Relaxed surfaces of GdPdZn (Pnma)

Miller indices refer to the conventional cell with roughly a = 7.0 Å, b = 4.2 Å, c = 8.0 Å. A slab's termination, or an adsorbate's site, needn't be the most stable one. Unless it was free, the lattice is the bulk crystal's, which may come from another functional.

A (210) slab (16 Gd, 16 Pd and 16 Zn atoms), relaxed in r2SCAN:
48
Lattice="8.0841 0 0 0 10.9163 0 0 0 24.8658" pbc="T T F"
Pd 1.002 0.426 7.904
Pd 3.04 5.884 7.904
Gd 2.516 2.958 8.036
Gd 1.526 8.416 8.036
Zn 0.536 5.388 8.386
Zn 3.506 10.846 8.386
Zn 7.496 2.4 8.545
Zn 4.631 7.858 8.545
Gd 5.657 4.921 8.877
Gd 6.469 10.379 8.877
Pd 4.969 1.979 9.102
Pd 7.157 7.437 9.102
Pd 0.949 3.591 10.339
Pd 3.093 9.049 10.339
Gd 1.484 0.63 10.643
Gd 2.558 6.089 10.643
Zn 3.515 3.027 11.003
Zn 0.527 8.485 11.003
Zn 4.553 0.215 11.17
Zn 7.573 5.673 11.17
Gd 6.503 2.614 11.587
Gd 5.624 8.072 11.587
Pd 4.998 5.117 11.765
Pd 7.129 10.575 11.765
Pd 3.086 1.282 13.101
Pd 0.956 6.74 13.101
Gd 1.581 3.785 13.278
Gd 2.461 9.243 13.278
Zn 0.511 0.726 13.696
Zn 3.531 6.184 13.696
Zn 4.569 3.371 13.863
Zn 7.557 8.829 13.863
Gd 5.527 0.31 14.222
Gd 6.599 5.768 14.222
Pd 7.135 2.807 14.527
Pd 4.991 8.266 14.527
Pd 3.115 4.42 15.764
Pd 0.927 9.878 15.764
Gd 2.427 1.478 15.988
Gd 1.615 6.936 15.988
Zn 0.589 4 16.32
Zn 3.453 9.458 16.32
Zn 7.548 1.01 16.48
Zn 4.578 6.468 16.48
Gd 5.569 3.441 16.83
Gd 6.558 8.899 16.83
Pd 5.044 0.515 16.963
Pd 7.082 5.973 16.963

A (101) slab (16 Gd, 16 Pd and 16 Zn atoms), relaxed in r2SCAN:
48
Lattice="8.3544 0 0 -0.0067 10.7056 0 0 0 24.469" pbc="T T F"
Gd 3.127 10.083 7.848
Gd 7.305 10.083 7.848
Pd 1.045 7.988 7.893
Pd 5.223 7.988 7.893
Gd 1.044 5.042 8.15
Gd 5.221 5.042 8.15
Zn 3.133 2.749 8.493
Zn 7.31 2.749 8.493
Pd 1.045 1.236 8.88
Pd 5.222 1.236 8.88
Zn 3.133 7.288 9.134
Zn 7.31 7.288 9.134
Zn 1.038 9.51 10.017
Zn 5.215 9.51 10.017
Pd 3.131 4.856 10.146
Pd 7.308 4.856 10.146
Zn 1.039 3.316 10.72
Zn 5.216 3.316 10.72
Gd 3.128 0.999 11.022
Gd 7.305 0.999 11.022
Gd 1.047 6.67 11.419
Gd 5.225 6.67 11.419
Pd 3.129 8.79 11.436
Pd 7.306 8.79 11.436
Pd 1.041 1.915 13.033
Pd 5.219 1.915 13.033
Gd 3.123 4.035 13.05
Gd 7.3 4.035 13.05
Gd 1.042 9.707 13.447
Gd 5.22 9.707 13.447
Zn 3.131 7.39 13.749
Zn 7.309 7.39 13.749
Pd 1.039 5.849 14.323
Pd 5.216 5.849 14.323
Zn 3.133 1.195 14.452
Zn 7.31 1.195 14.452
Zn 1.037 3.417 15.335
Zn 5.215 3.417 15.335
Pd 3.125 9.47 15.589
Pd 7.303 9.47 15.589
Zn 1.038 7.957 15.976
Zn 5.215 7.957 15.976
Gd 3.126 5.664 16.319
Gd 7.303 5.664 16.319
Gd 1.043 0.623 16.621
Gd 5.22 0.623 16.621
Pd 3.125 2.717 16.576
Pd 7.302 2.717 16.576

A (112) slab (32 Gd, 32 Pd and 32 Zn atoms), relaxed in r2SCAN:
96
Lattice="11.6254 0 0 5.6119 15.195 0 0 0 24.8312" pbc="T T F"
Pd 11.507 0.125 7.887
Pd 7.032 3.807 7.921
Zn 4.638 4.739 7.855
Pd 8.5 7.723 7.887
Pd 15.651 11.405 7.921
Zn 13.257 12.336 7.855
Gd 8.97 1.489 8.064
Gd 5.963 9.087 8.064
Zn 2.34 0.694 8.307
Gd 13.316 5.751 8.278
Zn 10.959 8.292 8.307
Gd 10.31 13.348 8.278
Zn 11.833 2.727 8.454
Zn 8.826 10.325 8.454
Gd 9.547 5.055 8.735
Gd 6.54 12.653 8.735
Gd 5.282 1.757 8.889
Gd 13.901 9.355 8.889
Pd 2.708 3.209 8.964
Zn 6.671 6.208 8.987
Pd 4.165 7.054 9.01
Pd 11.327 10.807 8.964
Zn 15.29 13.806 8.987
Pd 12.783 14.652 9.01
Pd 11.516 6.65 10.274
Pd 8.509 14.248 10.274
Zn 7.453 3.463 10.387
Zn 4.446 11.061 10.387
Pd 9.949 2.764 10.538
Pd 6.942 10.362 10.538
Gd 0.231 0.459 10.622
Gd 8.849 8.057 10.622
Gd 4.537 4.719 10.849
Gd 13.156 12.316 10.849
Zn 14.02 7.076 10.996
Zn 11.013 14.673 10.996
Zn 3.117 1.684 11.127
Zn 11.735 9.282 11.127
Gd 12.565 3.982 11.351
Gd 9.558 11.58 11.351
Gd 8.279 0.574 11.603
Pd 7.192 5.865 11.601
Gd 5.272 8.171 11.603
Pd 15.811 13.462 11.601
Pd 5.674 2.052 11.753
Zn 9.739 5.222 11.762
Pd 14.292 9.65 11.753
Zn 6.733 12.82 11.762
Zn 10.505 2.376 13.069
Pd 2.945 5.545 13.078
Zn 7.498 9.973 13.069
Pd 11.564 13.143 13.078
Pd 1.426 1.733 13.231
Gd 11.965 7.024 13.228
Pd 10.045 9.33 13.231
Gd 8.958 14.621 13.228
Gd 7.679 3.615 13.48
Gd 4.673 11.213 13.48
Zn 5.502 5.914 13.705
Zn 14.121 13.511 13.705
Zn 6.224 0.522 13.836
Zn 3.218 8.119 13.836
Gd 4.082 2.879 13.982
Gd 12.7 10.476 13.982
Gd 8.388 7.138 14.209
Gd 17.007 14.736 14.209
Pd 10.295 4.833 14.293
Pd 7.288 12.431 14.293
Zn 12.791 4.134 14.444
Zn 9.784 11.732 14.444
Pd 8.729 0.948 14.557
Pd 5.722 8.545 14.557
Pd 4.454 0.543 15.821
Zn 1.947 1.389 15.844
Pd 13.073 8.141 15.821
Zn 10.566 8.987 15.844
Pd 5.911 4.388 15.868
Gd 3.337 5.84 15.943
Pd 14.529 11.986 15.868
Gd 11.955 13.438 15.943
Gd 10.697 2.542 16.096
Gd 7.69 10.14 16.096
Zn 8.411 4.87 16.377
Zn 5.405 12.468 16.377
Zn 6.278 6.904 16.524
Zn 14.897 14.501 16.524
Gd 6.928 1.847 16.553
Gd 3.921 9.444 16.553
Gd 11.274 6.108 16.767
Gd 8.268 13.706 16.767
Pd 1.586 3.791 16.91
Pd 8.737 7.472 16.945
Pd 10.205 11.388 16.91
Pd 5.73 15.07 16.945
Zn 3.98 2.859 16.977
Zn 12.599 10.456 16.977

A (100) slab (16 Gd, 16 Pd and 16 Zn atoms), relaxed in r2SCAN:
48
Lattice="8.0841 0 0 0 8.3544 0 0 0 28.8379" pbc="T T F"
Gd 2.559 1.051 7.846
Gd 2.559 5.229 7.846
Zn 7.498 1.052 8.582
Zn 7.498 5.23 8.582
Pd 1.029 3.141 9.025
Pd 1.029 7.318 9.025
Pd 4.952 1.05 9.273
Pd 4.952 5.228 9.273
Zn 3.51 3.139 9.937
Zn 3.51 7.317 9.937
Gd 6.481 3.135 10.594
Gd 6.481 7.312 10.594
Gd 1.505 1.052 11.201
Gd 1.505 5.229 11.201
Zn 4.557 1.042 11.898
Zn 4.557 5.22 11.898
Pd 3.093 3.135 12.608
Pd 3.093 7.312 12.608
Pd 7.133 1.045 12.695
Pd 7.133 5.222 12.695
Zn 0.523 3.136 13.459
Zn 0.523 7.313 13.459
Gd 5.596 3.126 14.129
Gd 5.596 7.303 14.129
Gd 2.488 1.045 14.709
Gd 2.488 5.222 14.709
Zn 7.561 1.035 15.379
Zn 7.561 5.212 15.379
Pd 0.951 3.126 16.143
Pd 0.951 7.303 16.143
Pd 4.991 1.036 16.23
Pd 4.991 5.213 16.23
Zn 3.527 3.128 16.939
Zn 3.527 7.305 16.939
Gd 6.58 3.119 17.637
Gd 6.58 7.296 17.637
Gd 1.604 1.035 18.243
Gd 1.604 5.213 18.243
Zn 4.574 1.031 18.901
Zn 4.574 5.208 18.901
Pd 3.132 3.12 19.565
Pd 3.132 7.297 19.565
Pd 7.055 1.03 19.813
Pd 7.055 5.207 19.813
Zn 0.586 3.118 20.256
Zn 0.586 7.295 20.256
Gd 5.525 3.119 20.992
Gd 5.525 7.296 20.992
